Relaxed point defects in S2BrPZn4 (Pmn21)

Each is one defect in a periodic cell, named by the atoms that it adds and removes. Nearby atoms may have rearranged, and its site needn't be the most stable one. Unless it was free, the lattice is the bulk crystal's, which may come from another functional.

One interstitial S atom (Br8P8S17Zn32, charge -1, atomic moments summing to 0.7 μB), loosely relaxed in r2SCAN:
65
Lattice="7.7869 6.8189 -6.4329 7.7869 -6.8189 -6.4329 -7.7869 6.8189 -6.4329" pbc="T T T"
Zn 7.835 5.753 -16.641
S 5.827 4.606 -16.177
S 9.687 4.424 -16.093
Zn 7.912 1.511 -13.977
Zn 2.173 4.521 -13.868
Zn 5.596 4.521 -13.867
Zn 9.976 4.498 -13.762
Zn 2.198 11.357 -13.726
Zn 11.668 1.131 -13.48
Zn 3.883 7.901 -13.323
S 1.724 2.421 -13.053
S 6.049 2.419 -13.056
Zn 3.884 1.263 -12.895
S 9.765 2.342 -12.875
P 3.884 5.663 -12.898
Br 7.807 5.749 -12.912
S 1.947 9.166 -12.927
S 3.885 2.358 -10.807
Zn 11.674 -1.343 -10.714
Zn 1.556 2.519 -10.67
Zn 6.214 2.516 -10.673
Zn 3.882 4.877 -10.749
Zn 3.883 -1.555 -10.617
Zn -1.698 2.327 -10.55
Zn 1.71 9.126 -10.608
Zn 9.466 2.329 -10.549
Zn -1.74 9.256 -10.54
Zn 7.725 -1.069 -10.207
Zn -0.115 5.786 -10.18
Zn 7.885 5.788 -10.182
P -0.039 7.984 -9.762
S 5.867 -2.394 -9.66
S 9.733 -2.213 -9.745
P 0.04 1.147 -9.691
P 7.73 1.146 -9.691
S 1.792 4.64 -9.65
S 5.976 4.64 -9.658
Br 3.884 8.04 -9.689
Br 11.671 1.162 -9.649
S -1.957 4.473 -9.618
S 9.728 4.477 -9.621
Br 3.884 0.426 -9.029
Zn 7.65 -5.304 -7.543
Zn 0.018 1.468 -7.434
Zn 7.747 1.466 -7.434
Zn 2.168 4.513 -7.372
Zn 5.606 4.515 -7.377
Zn 5.576 -2.322 -7.329
Zn -2.221 4.538 -7.29
Zn 3.884 1.098 -6.605
Br 7.747 -1.072 -6.479
S -1.967 2.347 -6.494
P 3.887 5.739 -6.535
S 5.79 -4.481 -6.444
S 1.936 2.378 -6.438
S 5.831 2.379 -6.439
Br -0.019 5.701 -6.438
Br 7.788 5.703 -6.438
P -3.905 5.784 -6.405
P 3.883 -1.18 -6.313
Zn -1.729 2.307 -4.175
Zn 3.887 -1.479 -4.075
Zn 1.715 2.437 -4.107
P 0.017 1.165 -3.326
Br 3.882 1.201 -3.273

One interstitial P atom (Br8P9S16Zn32, charge +1), relaxed in r2SCAN:
65
Lattice="7.7869 6.8189 -6.4329 7.7869 -6.8189 -6.4329 -7.7869 6.8189 -6.4329" pbc="T T T"
Zn 7.756 5.608 -16.59
S 9.73 4.492 -16.074
Br 3.922 7.97 -16.076
S 5.798 4.504 -16.033
Zn 7.852 1.432 -13.877
Zn 2.147 4.626 -13.792
Zn 2.212 11.226 -13.771
Zn 5.588 4.464 -13.712
Zn 9.968 4.451 -13.746
Zn 11.6 1.077 -13.399
Zn 3.952 7.9 -13.392
Zn 4.132 1.089 -13.333
S 9.718 2.318 -12.857
Br 7.788 5.747 -12.929
S 2.009 9.074 -12.883
S 5.996 2.346 -12.843
P 3.904 5.706 -12.848
Br -0.091 11.902 -12.78
S 2.434 2.569 -12.553
P 1.188 0.828 -12.015
Zn 3.853 -1.466 -10.673
Zn 11.663 -1.426 -10.589
Zn -1.812 2.429 -10.626
Zn 3.882 5.442 -10.59
Zn 1.704 9.159 -10.575
Zn 9.46 2.318 -10.539
Zn 6.158 2.361 -10.515
Zn -1.72 9.184 -10.529
Zn 7.758 -1.114 -10.16
Zn 1.982 2.527 -10.203
Zn -0.06 5.752 -10.181
P 0.006 1.159 -9.995
Zn 7.77 5.708 -10.023
S 5.813 -2.35 -9.726
S 9.709 -2.34 -9.651
S -1.97 4.517 -9.665
S 9.711 4.468 -9.655
P -0.006 7.959 -9.688
Br 3.898 7.981 -9.659
P 7.797 1.089 -9.611
S 5.803 4.485 -9.644
Br -3.901 7.976 -9.596
Br 3.942 1.124 -9.537
S 1.929 4.655 -9.518
Zn 0.105 1.358 -7.503
Zn 5.514 -2.301 -7.423
Zn 7.788 1.431 -7.363
Zn 7.498 -5.492 -7.309
Zn 5.464 4.348 -7.336
Zn -2.199 4.452 -7.339
Zn 2.141 4.527 -7.187
Zn 3.851 1.07 -6.868
S 5.658 -4.419 -6.477
S -1.856 2.279 -6.548
P -3.898 5.69 -6.481
Br 7.755 -1.208 -6.42
P 3.853 -1.133 -6.427
S 5.788 2.231 -6.411
S 1.92 2.324 -6.421
Br -0.038 5.689 -6.399
P 3.9 5.702 -6.403
Zn 3.856 -1.45 -4.182
Zn -1.662 2.309 -4.183
Zn 1.681 2.298 -4.047
P -0.031 1.111 -3.132

One interstitial P atom (Br8P9S16Zn32, charge +3), relaxed in r2SCAN:
65
Lattice="7.7869 6.8189 -6.4329 7.7869 -6.8189 -6.4329 -7.7869 6.8189 -6.4329" pbc="T T T"
Zn 7.804 5.757 -16.594
S 9.701 4.49 -16.086
S 5.808 4.562 -16.057
Zn 2.239 4.238 -13.949
Zn 7.775 1.447 -13.798
Zn 5.659 4.35 -13.775
Zn 9.932 4.497 -13.767
Zn 2.15 11.322 -13.779
Zn 3.895 1.021 -13.466
Zn 3.842 8.017 -13.502
Zn 11.606 1.145 -13.333
S 1.939 2.234 -12.972
S 5.782 2.274 -12.863
S 9.691 2.354 -12.867
Br 7.655 5.659 -12.884
S 1.897 9.155 -12.899
P 3.777 5.748 -12.844
P 2.015 6.116 -11.581
Zn 11.708 -1.362 -10.656
Zn 1.733 2.268 -10.688
Zn 3.849 -1.45 -10.618
Zn 6.058 2.231 -10.555
Zn -1.706 2.314 -10.607
Zn 9.436 2.327 -10.551
Zn 1.642 9.209 -10.59
Zn 4.315 5.534 -10.494
Zn -1.753 9.218 -10.531
Zn 7.863 5.712 -10.171
Zn 7.735 -1.138 -10.095
S 1.934 4.652 -10.078
Zn -0.451 5.838 -9.967
S 5.795 -2.358 -9.682
S 9.756 -2.329 -9.741
P 7.778 1.074 -9.656
P 0.019 1.169 -9.704
Br 3.86 1.188 -9.656
S 9.727 4.456 -9.664
Br 3.913 7.946 -9.652
Br 11.665 1.119 -9.642
S -2.102 4.397 -9.624
S 5.984 4.399 -9.618
P -0.039 8.006 -9.63
Zn -0.042 1.461 -7.462
Zn 7.706 -5.452 -7.441
Zn 5.378 -2.461 -7.416
Zn 7.716 1.545 -7.448
Zn -2.308 4.393 -7.292
Zn 5.6 4.474 -7.299
Zn 3.894 1.113 -6.992
Zn 2.106 4.486 -6.795
S 5.8 -4.52 -6.471
P 3.855 -1.095 -6.462
S -1.979 2.261 -6.463
S 1.903 2.27 -6.452
P 3.909 5.744 -6.49
Br 7.707 -1.216 -6.44
S 5.802 2.341 -6.418
P -3.94 5.676 -6.426
Br -0.071 5.66 -6.433
Br 7.753 5.676 -6.409
Zn 3.815 -1.452 -4.223
Zn -1.686 2.342 -4.154
Zn 1.695 2.276 -4.108
P -0.031 1.095 -3.254
Br 3.892 1.137 -3.241

One interstitial P atom (Br8P9S16Zn32, charge -1), relaxed in r2SCAN:
65
Lattice="7.7869 6.8189 -6.4329 7.7869 -6.8189 -6.4329 -7.7869 6.8189 -6.4329" pbc="T T T"
Zn 7.786 5.739 -16.626
S 5.809 4.53 -16.274
S 9.664 4.48 -16.033
Zn 5.639 4.777 -14.018
Zn 7.923 1.457 -13.905
Zn 2.243 4.45 -13.786
Zn 2.137 11.217 -13.758
Zn 9.98 4.551 -13.71
Zn 11.689 1.149 -13.471
Zn 3.571 1.01 -13.255
Zn 3.864 7.977 -13.323
S 1.666 2.358 -12.888
S 9.82 2.364 -12.869
S 6.615 3.042 -12.895
P 3.909 5.756 -12.942
Br -0.011 5.652 -12.836
Br 7.942 5.998 -12.812
S 1.895 9.129 -12.802
Br -0.003 12.52 -12.84
P 4.828 2.417 -11.981
Zn 4.094 4.531 -11.015
Zn 11.602 -1.387 -10.688
Zn 3.819 -1.442 -10.577
Zn 9.414 2.362 -10.579
Zn -1.789 2.338 -10.529
Zn 1.526 2.34 -10.549
Zn -1.718 9.132 -10.53
Zn 1.697 9.143 -10.471
Zn 7.765 -1.155 -10.156
Zn 0.058 5.668 -10.181
Zn 6.085 2.129 -10.14
Zn 7.777 5.722 -10.114
S 9.733 -2.343 -9.674
S 2.01 4.447 -9.742
P -0.022 7.881 -9.683
Br 3.868 8.04 -9.654
S 5.803 -2.312 -9.643
P -0.121 1.114 -9.626
Br 11.638 1.159 -9.635
S -1.924 4.498 -9.621
S 9.724 4.484 -9.644
P 7.908 1.014 -9.538
S 5.956 4.446 -9.516
Br -3.917 7.98 -9.545
Br 3.558 0.906 -9.377
Zn 7.604 -5.325 -7.462
Zn -0.003 1.508 -7.383
Zn 2.239 4.501 -7.43
Zn 5.557 -2.295 -7.32
Zn 7.775 1.369 -7.299
Zn -2.228 4.528 -7.308
Zn 5.587 4.519 -7.254
Zn 3.819 1.117 -6.84
P 3.854 5.769 -6.493
S 5.761 -4.438 -6.42
S 5.808 2.317 -6.421
S -1.974 2.386 -6.436
S 1.924 2.427 -6.416
P -3.994 5.625 -6.412
Br -0.04 5.748 -6.408
P 3.901 -1.094 -6.346
Zn 3.906 -1.458 -4.113
Zn -1.774 2.345 -4.11
Zn 1.664 2.343 -4.099
P -0.055 1.132 -3.25

One interstitial P atom (Br8P9S16Zn32, charge -3), loosely relaxed in r2SCAN:
65
Lattice="7.7869 6.8189 -6.4329 7.7869 -6.8189 -6.4329 -7.7869 6.8189 -6.4329" pbc="T T T"
Zn 7.787 5.684 -16.596
S 5.831 4.452 -16.1
S 9.745 4.453 -16.102
Zn 7.788 1.311 -13.981
Zn 5.489 4.473 -13.797
Zn 10.086 4.475 -13.798
Zn 2.284 11.432 -13.74
Zn 2.013 4.266 -13.458
Zn 4.209 0.905 -13.386
Zn 11.368 0.907 -13.387
Zn 3.791 7.848 -13.388
S 5.94 2.346 -12.983
S 9.637 2.347 -12.985
S 2.308 1.947 -12.883
S 13.269 1.948 -12.879
P 3.787 5.63 -12.852
S 2.005 9.3 -12.904
Br 7.789 5.623 -12.774
Br 0.002 12.431 -12.828
P 0.002 3.936 -12.247
Zn -1.424 2.425 -10.764
Zn 1.427 2.422 -10.769
Zn 6.034 2.453 -10.655
Zn 9.543 2.454 -10.658
Zn 3.839 5.367 -10.593
Zn -1.651 9.123 -10.599
Zn 1.654 9.123 -10.6
Zn 3.981 -1.43 -10.503
Zn 11.596 -1.427 -10.503
Zn 0.004 5.489 -10.439
Zn 7.788 5.807 -10.036
P 7.79 1.345 -9.842
P 0.002 7.758 -9.809
Br -3.846 7.943 -9.671
Br 3.85 7.944 -9.671
Zn 7.788 -0.949 -9.57
P 0.002 1.045 -9.595
Br 3.993 1.092 -9.581
Br 11.586 1.093 -9.58
S 5.824 4.572 -9.637
S 9.752 4.572 -9.637
S 5.867 -2.34 -9.484
S 9.71 -2.338 -9.484
S -2.02 4.391 -9.537
S 2.025 4.389 -9.539
Zn 7.788 2.006 -7.647
Zn 7.787 -4.941 -7.256
Zn 0.004 1.308 -7.347
Zn -2.126 4.283 -7.256
Zn 2.133 4.282 -7.257
Zn 5.506 4.614 -7.307
Zn 5.775 -2.552 -7.024
Br 7.781 -0.244 -6.993
Zn 3.998 1.031 -6.955
S 5.784 2.483 -6.47
Br 0.003 5.628 -6.456
P 4 -1.187 -6.418
S -1.943 2.152 -6.352
S 1.946 2.154 -6.348
P -3.718 5.582 -6.337
P 3.721 5.585 -6.338
Zn 3.951 -1.452 -4.159
Zn -1.656 2.387 -4.04
Zn 1.658 2.387 -4.036
P 0 1.195 -3.043

One interstitial P atom (Br8P9S16Zn32, charge +2, atomic moments summing to 0.6 μB), loosely relaxed in r2SCAN:
65
Lattice="7.7869 6.8189 -6.4329 7.7869 -6.8189 -6.4329 -7.7869 6.8189 -6.4329" pbc="T T T"
Zn 7.776 5.567 -16.627
S 9.741 4.468 -16.08
Br 3.975 7.959 -16.074
S 5.812 4.505 -16.044
Zn 7.84 1.429 -13.88
Zn 9.975 4.443 -13.758
Zn 2.136 4.701 -13.809
Zn 2.181 11.233 -13.786
Zn 5.585 4.466 -13.732
Zn 4.142 1.096 -13.379
Zn 11.563 1.067 -13.393
Zn 3.914 7.904 -13.4
Br 7.783 5.753 -12.96
S 9.703 2.321 -12.855
S 1.99 9.093 -12.879
S 5.981 2.352 -12.848
P 3.911 5.706 -12.84
S 2.456 2.607 -12.465
P 1.083 1.056 -12.087
Zn 3.881 -1.506 -10.65
Zn 11.672 -1.428 -10.584
Zn -1.764 2.398 -10.614
Zn 3.885 5.454 -10.578
Zn 1.706 9.133 -10.567
Zn 6.183 2.35 -10.525
Zn 9.481 2.305 -10.537
Zn -1.71 9.177 -10.524
Zn 7.755 -1.121 -10.164
Zn -0.075 5.736 -10.172
Zn 7.765 5.655 -10.054
P 0.125 1.13 -10.034
Zn 2.077 2.534 -10.05
S 5.828 -2.377 -9.712
S 9.72 4.458 -9.663
P -0.008 7.941 -9.685
Br 3.911 7.974 -9.655
S 9.712 -2.342 -9.646
P 7.818 1.077 -9.611
S -1.963 4.478 -9.641
S 5.796 4.467 -9.648
Br -3.897 7.969 -9.589
Br 3.986 1.082 -9.517
S 1.932 4.684 -9.498
Zn 7.361 -5.514 -7.485
Zn 5.524 -2.309 -7.412
Zn 7.783 1.438 -7.368
Zn 0.077 1.362 -7.347
Zn 5.45 4.345 -7.338
Zn -2.247 4.487 -7.316
Zn 2.118 4.557 -7.171
Zn 3.882 1.058 -6.844
S 5.655 -4.444 -6.469
S -1.901 2.302 -6.549
P -3.969 5.724 -6.452
Br 7.751 -1.22 -6.415
P 3.856 -1.148 -6.423
S 5.802 2.244 -6.403
S 1.944 2.332 -6.427
Br 7.675 5.186 -6.386
Br -0.077 5.682 -6.389
P 3.892 5.7 -6.394
Zn 3.871 -1.489 -4.186
Zn -1.682 2.3 -4.197
Zn 1.724 2.309 -4.053
P -0.007 1.073 -3.241

One interstitial P atom (Br8P9S16Zn32, charge -2, atomic moments summing to 0.6 μB), relaxed in r2SCAN:
65
Lattice="7.7869 6.8189 -6.4329 7.7869 -6.8189 -6.4329 -7.7869 6.8189 -6.4329" pbc="T T T"
Zn 7.788 5.72 -16.623
S 5.854 4.466 -16.097
S 9.723 4.467 -16.097
Zn 7.788 1.313 -13.946
Zn 5.523 4.487 -13.79
Zn 10.055 4.487 -13.789
Zn 2.275 11.397 -13.747
Zn 2.056 4.261 -13.505
Zn 4.135 0.926 -13.391
Zn 11.441 0.926 -13.391
Zn 3.797 7.846 -13.382
S 5.905 2.335 -12.975
S 9.671 2.336 -12.976
P 3.802 5.628 -12.854
S 1.991 9.272 -12.886
S 2.202 1.964 -12.832
Br 7.789 5.63 -12.8
Br 0.002 12.427 -12.84
P 0.003 4.17 -12.336
Zn 6.041 2.45 -10.655
Zn 9.536 2.449 -10.655
Zn -1.59 2.392 -10.633
Zn 1.594 2.39 -10.631
Zn 3.858 5.378 -10.595
Zn -1.648 9.124 -10.571
Zn 1.65 9.124 -10.57
Zn 3.953 -1.453 -10.521
Zn 11.625 -1.451 -10.522
Zn 0.001 5.488 -10.367
Zn 7.789 5.791 -10.048
P 7.789 1.33 -9.822
P 0.001 7.76 -9.776
Zn 7.789 -0.985 -9.694
P 0.001 1.098 -9.621
Br 3.973 1.108 -9.588
Br 11.604 1.107 -9.587
S 5.831 4.56 -9.639
S 9.746 4.56 -9.64
Br -3.861 7.945 -9.65
Br 3.864 7.945 -9.649
S 5.852 -2.352 -9.513
S 9.726 -2.35 -9.512
S -2.028 4.413 -9.533
S 2.031 4.413 -9.533
Zn 7.79 2.007 -7.623
Zn 0.001 1.339 -7.358
Zn 7.788 -5.066 -7.282
Zn 5.515 4.58 -7.314
Zn -2.138 4.303 -7.244
Zn 2.141 4.3 -7.245
Zn 5.735 -2.56 -7.073
Br 7.782 -0.324 -7.075
Zn 3.993 1.028 -6.949
S 5.799 2.454 -6.454
S 5.588 -4.856 -6.4
P 3.99 -1.191 -6.422
S -1.951 2.164 -6.368
S 1.953 2.163 -6.365
Br 0.002 5.612 -6.417
P -3.752 5.595 -6.349
P 3.753 5.595 -6.35
Zn 3.933 -1.441 -4.162
Zn -1.664 2.371 -4.059
Zn 1.666 2.372 -4.056
P 0 1.18 -3.082

Br in place of one Zn atom (Br9P8S16Zn31, charge +1), relaxed in r2SCAN:
64
Lattice="7.7869 6.8189 -6.4329 7.7869 -6.8189 -6.4329 -7.7869 6.8189 -6.4329" pbc="T T T"
Zn 7.787 5.568 -16.558
S 5.82 4.475 -16.028
S 9.753 4.475 -16.029
Br 3.953 7.972 -16.05
Zn 7.787 1.421 -13.781
Zn 2.194 4.497 -13.753
Zn 5.61 4.438 -13.686
Zn 9.963 4.438 -13.686
Zn 2.178 11.259 -13.729
Zn 3.892 1.11 -13.36
Zn 11.68 1.109 -13.36
Zn 3.776 7.898 -13.305
S 1.929 2.328 -12.905
S 5.82 2.273 -12.83
S 9.753 2.273 -12.83
Br 7.786 5.38 -12.752
Br 0.001 5.664 -12.824
P 3.901 5.685 -12.849
S 1.871 9.141 -12.814
Br -0.001 12.515 -12.818
Zn 3.891 -1.444 -10.584
Zn 11.684 -1.443 -10.584
Zn -1.781 2.412 -10.612
Zn 1.78 2.412 -10.611
Zn 3.915 5.376 -10.596
Zn 6.088 2.34 -10.51
Zn 9.485 2.34 -10.509
Zn -1.682 9.148 -10.486
Zn 1.681 9.148 -10.487
Zn 7.787 5.685 -10.176
Zn 7.786 -1.112 -10.143
Zn -0.001 5.717 -10.146
P 0 1.063 -9.922
S 5.838 -2.325 -9.628
S 9.736 -2.323 -9.628
P 7.787 1.1 -9.646
Br 3.834 1.154 -9.618
S -1.948 4.494 -9.637
S 1.948 4.496 -9.638
S 5.835 4.482 -9.612
S 9.739 4.482 -9.612
Br -3.89 7.942 -9.597
P 0 7.915 -9.596
Br 3.89 7.943 -9.597
Br -0.001 1.601 -7.777
Zn 7.787 -5.377 -7.478
Zn 7.786 1.406 -7.395
Zn 5.593 -2.321 -7.319
Zn 5.608 4.439 -7.297
Zn -2.245 4.568 -7.328
Zn 2.243 4.568 -7.329
Zn 4.01 1.079 -6.873
S 5.858 -4.491 -6.473
P 3.885 -1.134 -6.417
S 5.915 2.322 -6.379
Br 0 5.621 -6.416
P -3.964 5.727 -6.395
P 3.963 5.726 -6.396
S -2.297 2.499 -6.335
S 2.296 2.499 -6.335
Zn 3.872 -1.444 -4.163
Zn -1.737 2.341 -4.11
Zn 1.737 2.342 -4.11
P 0 1.111 -3.298

Br in place of one Zn atom (Br9P8S16Zn31, charge -1), relaxed in r2SCAN:
64
Lattice="7.7869 6.8189 -6.4329 7.7869 -6.8189 -6.4329 -7.7869 6.8189 -6.4329" pbc="T T T"
Zn 7.734 5.721 -16.595
S 5.809 4.481 -16.097
S 9.767 4.67 -16.071
Br 3.857 7.91 -16.035
Zn 2.115 4.494 -13.75
Zn 5.543 4.469 -13.775
Zn 9.974 4.485 -13.756
Zn 7.726 1.487 -13.685
Zn 2.185 11.262 -13.75
Zn 3.844 1.076 -13.39
Zn 11.669 1.105 -13.416
Zn 3.875 7.908 -13.331
S 1.905 2.299 -12.901
S 9.733 2.337 -12.852
Br 7.757 5.647 -12.866
P 3.855 5.685 -12.872
S 5.75 2.341 -12.812
S 1.902 9.118 -12.847
Br -0.014 12.465 -12.844
Zn 3.965 5.201 -10.666
Zn 3.96 -1.398 -10.634
Zn 11.661 -1.393 -10.605
Zn 1.676 2.201 -10.584
Zn -1.872 9.16 -10.641
Zn 6.078 2.341 -10.497
Zn 9.485 2.336 -10.53
Zn -1.715 2.414 -10.54
Zn 1.71 9.409 -10.549
Zn 7.789 -1.106 -10.223
Zn 7.837 5.723 -10.16
Br 0.8 6.352 -9.862
S 5.861 -2.345 -9.696
S 9.732 -2.325 -9.668
P -0.073 1.102 -9.67
P 7.789 1.105 -9.68
S -2.023 4.466 -9.657
Br 3.969 0.979 -9.625
S 5.94 4.503 -9.643
S 9.72 4.475 -9.64
Br 3.861 8.07 -9.649
S 2.404 4.039 -9.543
P -0.054 8.38 -9.543
Zn 7.738 -5.385 -7.408
Zn 5.596 -2.333 -7.368
Zn 7.768 1.338 -7.414
Zn -0.028 1.45 -7.425
Zn -2.296 4.418 -7.423
Zn 2.288 4.387 -7.308
Zn 5.565 4.477 -7.343
Zn 3.836 1.061 -6.945
Br 7.729 -1.172 -6.617
S 5.796 2.293 -6.5
P -3.912 5.684 -6.453
S 5.813 -4.494 -6.447
P 3.888 -1.144 -6.434
S -1.969 2.31 -6.438
S 1.903 2.277 -6.392
Br -0.012 5.723 -6.449
P 3.896 5.718 -6.427
Zn 3.9 -1.597 -4.212
Zn -1.732 2.319 -4.114
Zn 1.668 2.343 -4.074
P -0.03 1.108 -3.223
Br 3.853 1.147 -3.214

Br in place of one Zn atom (Br9P8S16Zn31, charge -3), loosely relaxed in r2SCAN:
64
Lattice="7.7869 6.8189 -6.4329 7.7869 -6.8189 -6.4329 -7.7869 6.8189 -6.4329" pbc="T T T"
Zn 7.785 5.878 -16.312
S 5.84 4.46 -16.056
Br 3.968 7.995 -16.051
S 9.731 4.512 -16.002
Zn 2.348 4.73 -13.891
Zn 7.783 1.434 -13.8
Zn 9.978 4.414 -13.668
Zn 5.694 4.558 -13.704
Zn 2.268 11.184 -13.722
Zn 11.783 1.12 -13.423
Zn 3.818 1.182 -13.418
Zn 4.078 8.052 -13.179
S 2.14 2.66 -13.03
S 9.794 2.202 -12.877
S 5.802 2.274 -12.899
Br 0.012 5.73 -12.831
P 4.004 5.825 -12.843
S 1.978 9.062 -12.81
Br 7.845 4.889 -12.321
P 0.058 0.895 -11.224
Zn 1.682 2.386 -10.69
Zn 3.844 -1.364 -10.6
Zn 11.746 -1.392 -10.621
Zn -1.611 2.318 -10.627
Zn 6.076 2.385 -10.59
Zn 9.539 2.364 -10.559
Zn 3.82 5.332 -10.636
Zn -1.708 9.156 -10.518
Zn 1.683 9.207 -10.502
Zn 7.796 -0.982 -10.163
Zn 0.004 5.716 -10.098
Zn 7.802 5.736 -9.883
S 5.848 -2.178 -9.666
S 9.733 -2.213 -9.718
Br 3.831 1.182 -9.604
P 7.793 1.222 -9.633
S -1.89 4.424 -9.582
S 1.917 4.451 -9.601
S 5.732 4.475 -9.627
S 9.862 4.465 -9.599
Br -3.883 7.945 -9.644
P 0.001 7.943 -9.63
Br 3.863 7.957 -9.627
Br -0.394 0.439 -7.968
Zn 5.492 -2.12 -7.4
Zn 7.784 1.468 -7.36
Zn 5.505 4.328 -7.32
Zn 2.262 4.468 -7.224
Zn -2.276 4.567 -7.214
Zn 7.808 -5.364 -7.071
Zn 3.701 1.182 -6.771
Br 7.767 5.12 -6.754
S 5.666 -4.215 -6.568
P 3.803 -1.037 -6.389
S 5.781 2.21 -6.396
P 3.965 5.741 -6.438
P -3.997 5.809 -6.414
Br 0 5.757 -6.402
S 1.888 2.428 -6.345
S -2.007 2.577 -6.207
Zn 3.989 -1.502 -4.173
Zn 1.619 2.369 -4.076
Zn -1.647 2.396 -3.973
P 0.007 1.16 -2.971

Br in place of one Zn atom (Br9P8S16Zn31, charge -2, atomic moments summing to 0.6 μB), relaxed in r2SCAN:
64
Lattice="7.7869 6.8189 -6.4329 7.7869 -6.8189 -6.4329 -7.7869 6.8189 -6.4329" pbc="T T T"
Zn 7.8 5.759 -16.385
Br 3.961 8.001 -16.054
S 5.845 4.478 -16.043
S 9.741 4.503 -16.008
Zn 7.784 1.426 -13.795
Zn 2.275 4.653 -13.849
Zn 5.644 4.483 -13.692
Zn 9.967 4.451 -13.658
Zn 2.236 11.211 -13.73
Zn 3.858 1.138 -13.418
Zn 11.707 1.114 -13.421
Zn 4.008 8.009 -13.177
S 2.095 2.543 -12.992
S 5.816 2.273 -12.864
S 9.76 2.253 -12.854
P 3.961 5.77 -12.851
Br 0.01 5.7 -12.817
S 1.948 9.086 -12.817
Br 7.811 5.126 -12.474
P 0.042 1.009 -10.98
Zn -1.73 2.403 -10.658
Zn 3.859 -1.378 -10.604
Zn 11.73 -1.389 -10.614
Zn 1.775 2.424 -10.63
Zn 3.852 5.353 -10.617
Zn 6.087 2.367 -10.549
Zn 9.531 2.359 -10.53
Zn -1.703 9.161 -10.518
Zn 1.682 9.185 -10.504
Zn 7.795 -1.022 -10.175
Zn 0.007 5.715 -10.089
Zn 7.799 5.734 -9.966
S 5.844 -2.213 -9.667
S 9.739 -2.234 -9.692
Br 3.843 1.178 -9.6
P 7.799 1.18 -9.632
S -1.913 4.456 -9.578
S 1.94 4.479 -9.583
S 5.774 4.479 -9.627
S 9.823 4.479 -9.613
P -0.005 7.942 -9.623
Br -3.875 7.953 -9.631
Br 3.861 7.956 -9.624
Br -0.286 0.642 -8.206
Zn 5.528 -2.163 -7.394
Zn 7.782 1.445 -7.367
Zn 5.552 4.381 -7.313
Zn 2.265 4.446 -7.204
Zn -2.263 4.495 -7.204
Zn 7.795 -5.347 -7.129
Zn 3.758 1.176 -6.761
Br 7.781 5.31 -6.689
S 5.69 -4.294 -6.581
P 3.843 -1.055 -6.396
S 5.818 2.253 -6.398
Br 0.001 5.729 -6.4
P 3.958 5.739 -6.429
P -3.969 5.768 -6.418
S 1.922 2.397 -6.335
S -2.012 2.476 -6.236
Zn 3.96 -1.471 -4.166
Zn 1.631 2.368 -4.077
Zn -1.649 2.378 -4
P 0.01 1.146 -3.013

P in place of one Zn atom (Br8P9S16Zn31, charge +3), loosely relaxed in r2SCAN:
64
Lattice="7.7869 6.8189 -6.4329 7.7869 -6.8189 -6.4329 -7.7869 6.8189 -6.4329" pbc="T T T"
Zn 7.878 5.717 -16.703
S 9.732 4.474 -16.084
S 5.897 4.593 -16.136
Br 3.964 7.951 -16.075
Zn 7.851 1.433 -13.856
Zn 5.597 4.547 -13.837
Zn 2.21 11.273 -13.822
Zn 9.96 4.501 -13.749
Zn 2.112 4.604 -13.708
Zn 4.257 0.962 -13.446
Zn 11.601 1.101 -13.38
Zn 3.889 7.922 -13.386
S 5.918 2.406 -12.914
S 9.72 2.354 -12.859
P 3.891 5.701 -12.886
Br 7.781 5.754 -12.894
S 1.956 9.15 -12.902
Br -0.006 12.501 -12.841
S 1.801 2.307 -12.555
Zn 3.903 -1.648 -10.655
Zn 4.139 5.477 -10.67
Zn 11.671 -1.43 -10.645
Zn -1.785 2.419 -10.579
Zn 6.223 2.438 -10.622
Zn 1.708 9.136 -10.591
Zn 9.446 2.306 -10.542
P 1.663 2.383 -10.494
Zn -1.618 9.216 -10.512
Zn -0.198 5.735 -10.258
Zn 7.777 -1.141 -10.168
Zn 7.842 5.74 -10.108
S 5.844 -2.372 -9.656
P 7.738 1.075 -9.657
P 0.06 1.224 -9.696
Br 3.622 1.365 -9.735
S 1.836 4.299 -9.73
S 9.731 4.462 -9.685
P 0.047 7.9 -9.664
Br 3.899 7.908 -9.653
S 9.748 -2.312 -9.591
S -2.019 4.491 -9.627
S 5.898 4.497 -9.615
Br -3.847 8.014 -9.577
Zn 5.559 -2.355 -7.35
Zn 7.788 1.479 -7.423
Zn 7.613 -5.486 -7.328
Zn 0.051 1.423 -7.325
Zn -2.2 4.437 -7.283
Zn 5.556 4.458 -7.297
Zn 2.133 4.423 -7.174
Zn 3.936 1.13 -6.712
P 3.89 -1.103 -6.471
P 3.854 5.702 -6.479
S 5.758 -4.5 -6.422
Br 7.737 -1.154 -6.429
S -1.917 2.281 -6.445
S 1.95 2.293 -6.351
S 5.87 2.345 -6.405
Br -0.015 5.649 -6.435
P -3.92 5.664 -6.424
Zn 3.853 -1.459 -4.228
Zn -1.654 2.301 -4.102
Zn 1.719 2.364 -4.005
P 0.042 1.124 -3.141
